Relaxed structures: amorphous Si55La36Mg9 oxide

A learned potential made each cell by melting and quenching, and DFT then relaxed it at 0 K.

A cell of the glass, with its volume free (La12Mg4O62Si20), relaxed in r2SCAN+rVV10:
98
Lattice="11.0898 0 0 0 11.0898 0 0 0 11.0898" pbc="T T T"
O 3.761 6.256 0.095
Si 1.421 1.578 0.241
O 2.906 0.965 0.257
O 9.406 3.032 0.316
O 3.008 9.065 0.318
O 7.669 7.735 0.422
O 7.536 1.166 0.471
Si 4.454 1.131 0.564
O 5.812 4.692 0.573
La 8.136 5.194 0.563
Si 4.566 9.21 0.715
O 0.407 0.526 0.906
O 5.067 10.751 0.913
O 1.515 2.946 1.099
O 9.428 9.889 1.071
Si 8.487 2.174 1.347
Si 10.359 10.949 1.821
O 4.863 2.05 1.854
La 2.887 6.855 2.123
O 4.947 8.43 2.063
O 7.628 3.182 2.243
O 9.404 1.174 2.307
O 9.411 5.935 2.265
O 0.596 7.49 2.275
La 7.261 9.568 2.316
Mg 5.353 4.098 2.398
O 3.395 4.448 2.391
Si 1.958 3.728 2.484
O 0.874 4.963 2.495
Si 10.903 6.163 2.823
O 3.62 0.281 3.167
O 10.933 10.472 3.233
Si 4.972 1.17 3.289
O 6.413 0.471 3.394
O 1.76 2.75 3.754
O 6.493 4.931 3.966
O 7.157 8.186 3.998
O 2.777 9.057 4.015
O 4.779 2.296 4.433
O 10.715 6.4 4.416
La 10.978 1.502 4.459
O 3.028 6.489 4.522
Si 3.114 10.557 4.493
La 0.523 8.612 4.625
La 7.081 2.951 4.762
La 8.376 6.396 4.951
La 5.004 8.124 5.097
O 1.912 0.318 5.201
O 9.447 3.334 5.3
Mg 2.984 2.355 5.366
O 4.396 10.455 5.474
Si 3.198 5.722 5.929
O 9.696 8.405 5.966
O 10.245 11.004 5.972
O 3.107 4.135 6.074
O 4.589 6.288 6.523
O 0.488 2.743 6.729
Si 10.184 3.563 6.727
Si 9.424 9.815 6.729
O 7.123 7.17 6.796
O 7.779 9.876 6.769
O 6.898 1.839 6.948
O 1.497 8.843 6.877
O 2.028 6.18 7.041
O 10.11 5.168 7.118
O 7.233 4.362 7.172
O 3.083 1.669 7.353
O 5.442 8.98 7.422
Si 6.997 8.631 7.48
La 5.055 0.221 7.652
La 1.179 0.1 7.782
Mg 5.937 5.692 7.759
Si 1.626 7.551 7.823
Si 7.592 2.957 7.868
O 9.288 2.846 7.966
O 9.985 9.943 8.247
La 2.495 3.648 8.334
O 0.169 7.142 8.504
Si 10.497 5.692 8.649
O 7.588 8.451 9.019
O 3.196 10.413 8.984
O 4.527 4.598 9.147
O 2.631 7.813 9.069
O 6.864 0.124 9.205
O 0.343 4.506 9.222
O 7.294 2.815 9.472
Mg 10.382 2.937 9.746
O 9.318 6.041 9.694
O 6.158 6.37 9.746
O 0.947 1.852 9.796
Si 2.483 9.253 9.846
O 0.921 9.636 9.903
Si 6.788 1.387 10.124
La 9.909 8.656 10.118
Si 6.697 7.841 10.24
O 5.176 1.724 10.349
Si 4.915 5.407 10.499
O 5.424 8.767 10.51

A cell of the glass, with its volume free (La14Mg3O64Si20), relaxed in r2SCAN+rVV10:
101
Lattice="11.1865 0 0 0 11.1865 0 0 0 11.1865" pbc="T T T"
Si 2.349 0.02 0.095
Si 8.669 6.243 0.099
O 6.765 1.389 0.159
Si 7.59 2.804 0.219
O 3.683 0.801 0.412
La 0.223 3.323 0.529
O 9.064 2.456 0.86
O 6.848 3.951 1.068
La 4.948 5.554 1.074
O 10.034 10.566 1.179
Si 0.265 0.095 1.314
O 1.622 10.3 1.32
O 5.582 7.655 1.511
O 8.521 6.239 1.7
O 7.112 9.881 1.943
La 5.03 1.921 2.047
O 2.645 6.933 1.965
O 0.324 1.385 2.265
La 9.295 8.434 2.378
O 10.84 4.394 2.501
Si 5.973 8.839 2.488
O 4.484 3.91 2.774
La 8.378 4.198 2.966
O 4.587 9.564 3.001
O 6.985 2.411 3.345
O 0.574 8.029 3.332
Si 1.94 7.127 3.403
O 3.118 0.682 3.457
La 7.839 0.226 3.726
O 6.891 8.247 3.775
Si 11.174 4.976 3.979
O 1.458 5.665 4.003
Si 4.175 10.781 4.041
O 5.547 0.427 4.204
O 6.634 5.646 4.233
O 9.386 9.583 4.256
La 1.046 1.572 4.435
O 9.945 5.902 4.505
O 9.636 1.606 4.61
O 2.856 7.607 4.713
Si 6.736 7.099 4.936
O 0.242 3.746 5.011
La 5.48 3.664 5.017
O 1.027 10.629 5.229
O 8.238 3.787 5.424
O 3.625 10.107 5.438
O 3.892 5.311 5.54
La 10.931 8.509 5.548
O 5.361 7.532 5.739
Si 8.808 2.327 5.782
Si 3.869 6.903 5.806
O 7.5 1.301 6.063
O 3.388 2.538 6.084
O 7.92 7.161 6.053
Mg 8.906 5.425 6.269
Si 2.238 10.258 6.253
La 1.825 4.554 6.569
O 0.449 6.56 6.809
O 9.574 2.412 7.188
O 1.523 9.181 7.207
O 5.043 0.754 7.303
Si 3.572 1.548 7.334
O 2.514 0.287 7.353
Si 6.534 1.497 7.396
O 1.033 2.524 7.432
O 6.136 3.05 7.425
O 3.317 7.003 7.369
Si 10.875 2.023 8.088
O 8.26 4.987 8.151
O 10.652 4.879 8.337
O 5.507 5.921 8.273
Si 11.176 6.423 8.353
La 7.074 7.675 8.426
O 10.806 0.457 8.476
O 9.923 7.529 8.506
O 7.22 0.746 8.638
O 3.174 4.705 8.607
Si 3.972 6.187 8.656
Mg 1.14 10.405 8.73
O 3.519 2.118 8.877
Mg 6.456 4.324 8.893
O 5.585 9.125 9.071
Si 9.29 4.225 9.2
O 10.311 2.786 9.482
O 0.998 6.633 9.563
O 8.631 9.446 9.629
Si 3.489 3.527 9.757
Si 9.939 8.534 9.832
La 5.225 11.04 9.793
O 7.911 3.282 9.852
O 0.129 9.306 10.018
O 2.673 10.215 10.047
La 9.012 0.478 10.179
O 3.786 6.75 10.157
O 4.965 3.873 10.305
O 7.332 6.391 10.442
O 9.602 5.006 10.688
O 2.364 3.561 10.898
O 0.878 0.842 11.055
O 9.705 7.572 11.148
La 2.042 7.948 11.062

A cell of the glass, with its volume free (La12Mg3O61Si20), relaxed in r2SCAN+rVV10:
96
Lattice="11.1162 0 0 0 11.1162 0 0 0 11.1162" pbc="T T T"
O 7.208 8.251 0.045
O 1.066 4.433 0.137
O 4.581 8.574 0.078
La 0.722 7.001 0.327
O 5.357 1.798 0.442
O 0.077 10.862 0.504
O 1.753 1.835 0.602
O 2.212 8.931 0.582
Si 2.199 3.398 0.657
O 6.488 10.692 0.79
Si 4.966 0.286 0.888
O 10.33 2.154 0.974
O 5.642 6.492 1.218
Si 7.377 9.404 1.2
O 8.924 10.012 1.16
Si 0.431 1.156 1.293
La 8.037 1.593 1.434
O 7.362 3.982 1.459
La 8.085 6.488 2.104
O 2.525 3.72 2.245
La 5.213 3.579 2.323
O 4.331 10.808 2.261
O 10.342 7.59 2.429
O 1.998 6.444 2.49
La 3.685 8.319 2.552
O 7.216 8.72 2.613
O 0.64 0.838 2.857
O 6.395 1.679 2.9
Si 2.476 5.086 3.245
La 10.331 9.864 3.281
O 8.62 0.305 3.82
O 3.981 5.205 3.765
O 1.601 9.097 3.776
O 8.81 2.924 3.904
O 9.253 5.505 3.894
O 6.732 4.659 4.068
O 4.208 2.327 4.252
O 1.365 4.667 4.343
La 5.423 0.22 4.361
La 0.089 6.756 4.409
O 4.875 8.778 4.443
La 2.056 2.157 4.482
Si 8.266 4.37 4.473
Si 8.646 1.574 4.798
O 9.587 8.531 5.114
Si 1.803 9.626 5.316
O 0.391 10.565 5.524
O 2.955 10.723 5.623
O 7.284 1.753 5.695
O 9.952 1.52 5.777
O 7.023 8.157 5.823
La 5.035 4.29 5.93
Si 5.383 8.115 5.851
O 8.392 4.312 6.086
O 4.808 6.607 6.095
O 1.657 8.261 6.181
Si 8.555 8.229 6.318
Si 11.039 0.616 6.545
O 2.964 3.281 6.471
O 5.513 0.344 6.769
O 1.198 1.546 6.848
O 9.027 6.766 6.882
O 4.754 8.933 7.096
Si 6.622 1.407 7.203
Si 8.505 5.301 7.375
O 8.644 9.33 7.531
Mg 3.891 10.702 7.566
Si 2.35 2.424 7.7
O 6.923 5.447 7.816
La 3.126 7.4 7.825
O 10.437 0.105 7.934
O 5.982 2.668 7.946
O 7.857 0.729 8.009
Si 8.93 10.703 8.31
O 3.395 1.45 8.437
O 9.513 4.672 8.411
O 4.353 4.932 8.427
O 1.539 3.375 8.72
Si 5.8 5.389 8.979
O 2.996 9.435 9.037
Mg 2.657 4.754 9.551
O 5.597 6.898 9.556
Mg 4.764 2.433 9.682
O 2.093 6.558 9.664
La 10.504 3.337 9.882
O 9.027 10.692 9.919
O 6.293 4.468 10.216
O 8.29 2.835 10.451
O 10.437 8.524 10.533
Si 3.281 9.483 10.612
O 3.938 10.964 10.822
O 3.539 3.638 10.912
Si 7.728 4.243 11.005
Si 9.999 9.952 10.984
O 8.8 5.451 11.094
Si 5.749 7.464 11.065

A cell of the glass, with its volume free (La14Mg3O64Si20), relaxed in r2SCAN+rVV10:
101
Lattice="11.2979 0 0 0 11.2979 0 0 0 11.2979" pbc="T T T"
Si 9.743 5.497 0.115
O 5.007 8.824 0.052
Si 8.17 1.244 0.165
La 6.293 5.27 0.249
La 3.763 1.963 0.255
O 11.192 9.039 0.309
Si 4.147 10.16 0.388
La 7.653 8.738 0.656
O 10.797 4.552 0.886
O 7.839 11.133 0.888
O 8.835 6.54 0.992
O 2.691 9.752 0.999
O 0.951 7.052 1.354
O 8.366 2.255 1.487
O 10.56 11.076 1.485
O 4.889 11.017 1.628
La 11.077 2.221 1.661
O 4.519 5.485 1.947
Si 10.892 9.548 1.891
La 1.877 5.138 2.007
O 6.204 3.575 2.101
O 2.012 0.652 2.296
O 3.571 3.112 2.255
Si 2.238 10.363 2.461
O 9.604 8.946 2.634
Si 7.673 3.169 2.692
Si 4.762 4.128 2.773
O 7.121 7.496 2.77
O 0.882 9.536 2.913
O 8.608 4.427 2.979
Mg 8.973 6.479 2.954
La 8.557 0.127 3.328
O 0.88 3.442 3.302
Si 4.858 10.782 3.31
O 3.446 9.954 3.491
O 6.19 9.833 3.599
O 10.114 1.637 3.691
O 7.451 2.166 3.933
O 10.625 6.236 4.018
O 4.82 0.848 4.13
Si 6.489 8.216 4.075
O 2.125 6.036 4.175
La 2.494 2.072 4.272
O 4.755 4 4.352
O 5.197 7.657 4.803
Si 0.679 6.093 4.899
La 9.89 3.604 4.965
O 7.744 8.266 5.156
O 1.528 0.082 5.348
La 10.958 9.362 5.455
O 7.578 4.407 5.587
O 9.129 10.854 5.601
La 5.934 2.619 5.776
O 0.924 7.4 5.915
O 0.397 4.878 5.968
La 3.406 7.397 6.11
O 3.324 2.733 6.371
O 3.31 9.726 6.569
O 6.849 0.513 6.651
Si 8.473 0.505 6.743
O 9.07 2.02 6.715
Si 8.071 7.887 6.714
Si 2.02 10.724 6.748
O 9.671 7.782 6.867
Si 7.741 4.979 7.078
O 7.282 6.54 7.179
O 0.744 9.93 7.345
O 9.319 4.844 7.483
O 7.543 9.089 7.67
O 2.6 0.575 7.804
Si 3.272 2.071 7.812
La 11.207 6.201 7.892
O 6.921 3.958 8.055
O 2.54 6.214 8.094
La 5.076 10.645 8.068
O 4.827 1.8 8.223
O 8.879 11.256 8.262
O 4.72 8.391 8.584
Si 8.084 9.974 8.945
O 2.618 2.926 9.017
La 9.262 2.909 8.985
O 0.132 3.882 9.126
Mg 5.976 2.868 9.292
Si 2.696 6.387 9.672
O 6.721 10.325 9.704
Si 1.479 3.64 9.949
Si 5.181 7.846 9.995
O 9.113 9.366 10.025
O 1.691 7.635 10.101
O 7.272 1.928 10.334
O 4.184 6.561 10.319
O 6.66 7.286 10.316
O 4.033 11.145 10.435
O 8.666 4.656 10.531
O 2.099 5.08 10.474
O 10.676 6.585 10.471
O 5.016 3.636 10.732
O 9.692 1.251 10.792
Mg 10.322 10.691 10.777
Si 0.508 7.539 11.229
O 1.511 2.713 11.28

A cell of the glass, with its volume free (La12Mg4O62Si20), relaxed in r2SCAN+rVV10:
98
Lattice="11.1368 0 0 0 11.1368 0 0 0 11.1368" pbc="T T T"
O 2.125 6.856 0.034
Si 7.54 7.019 0.219
O 7.905 0.407 0.361
O 5.868 2.219 0.382
O 0.695 0.768 0.727
O 6.531 8.24 0.714
O 9.758 9.705 0.907
O 7.774 5.764 1.156
O 1.69 9.066 1.249
O 1.549 4.348 1.259
Si 11.119 4.87 1.418
La 8.161 2.639 1.471
Si 8.581 10.701 1.498
La 4.355 1.025 2.032
O 0.138 6.362 2.061
Mg 1.95 7.246 2.058
Si 6.208 8.903 2.223
O 10.194 3.968 2.374
O 4.831 9.7 2.358
O 9.266 0.606 2.524
O 3.818 3.268 2.48
Si 2.688 4.41 2.507
O 7.532 9.868 2.456
La 0.448 10.567 2.598
O 3.222 5.946 2.737
O 6.454 1.355 3.033
O 6.181 7.656 3.249
O 9.308 7.738 3.172
La 7.864 5.963 3.53
Si 10.774 7.194 3.471
O 2.413 0.449 3.609
O 7.535 3.6 3.646
O 0.905 8.184 3.614
O 1.784 4.033 3.817
Mg 11.062 4.068 4.213
Mg 8.073 10.98 4.222
Si 6.788 2.326 4.335
O 10.592 5.973 4.545
La 4.235 7.835 4.606
O 9.884 10.28 4.601
Si 2.482 0.276 5.217
O 5.395 2.558 5.169
O 5.512 5.523 5.162
O 7.658 1.421 5.348
O 6.59 10.057 5.307
La 3.55 3.957 5.375
O 2.743 6.399 5.627
O 3.424 10.142 5.632
O 0.951 11.066 5.839
O 2.841 1.641 6.042
O 8.131 5.684 5.984
Si 10.646 10.176 5.973
O 11.096 3.695 6.084
O 6.4 7.6 6.137
Si 6.581 5.97 6.273
O 11.057 8.779 6.633
Si 6.828 9.091 6.565
La 5.447 0.656 6.673
La 10.428 5.859 6.888
O 9.962 0.045 7.156
O 8.324 9.21 7.186
Si 2.761 6.351 7.253
La 0.481 2.075 7.532
O 3.13 4.805 7.65
O 3.747 7.568 7.722
O 5.825 9.536 7.735
O 6.218 5.503 7.772
La 1.883 9.407 7.822
O 1.329 6.656 7.98
Si 8.738 10.552 8.067
O 7.553 0.465 8.3
O 3.656 11.058 8.251
O 10.843 4.178 8.636
O 8.642 5.244 9.08
Si 7.017 5.257 9.137
O 0.99 0.108 9.162
O 4.977 1.893 9.189
O 9.3 9.969 9.462
La 4.991 8.481 9.56
Si 4.131 0.495 9.651
O 6.526 3.88 9.741
O 1.322 2.524 9.782
Si 9.765 4.237 9.837
La 1.97 4.813 9.877
O 6.615 6.565 10.04
O 2.798 9.068 9.958
Mg 6.81 0.841 10.063
O 0.218 8.523 10.212
Si 5.217 3.125 10.341
O 5.278 10.728 10.359
Si 1.386 1.034 10.451
O 9.089 2.954 10.461
O 3.995 4.068 10.59
Si 9.846 8.965 10.584
O 8.873 7.676 10.701
O 3.05 0.861 10.803
Si 1.707 8.397 10.928
O 10.613 5.045 11.016
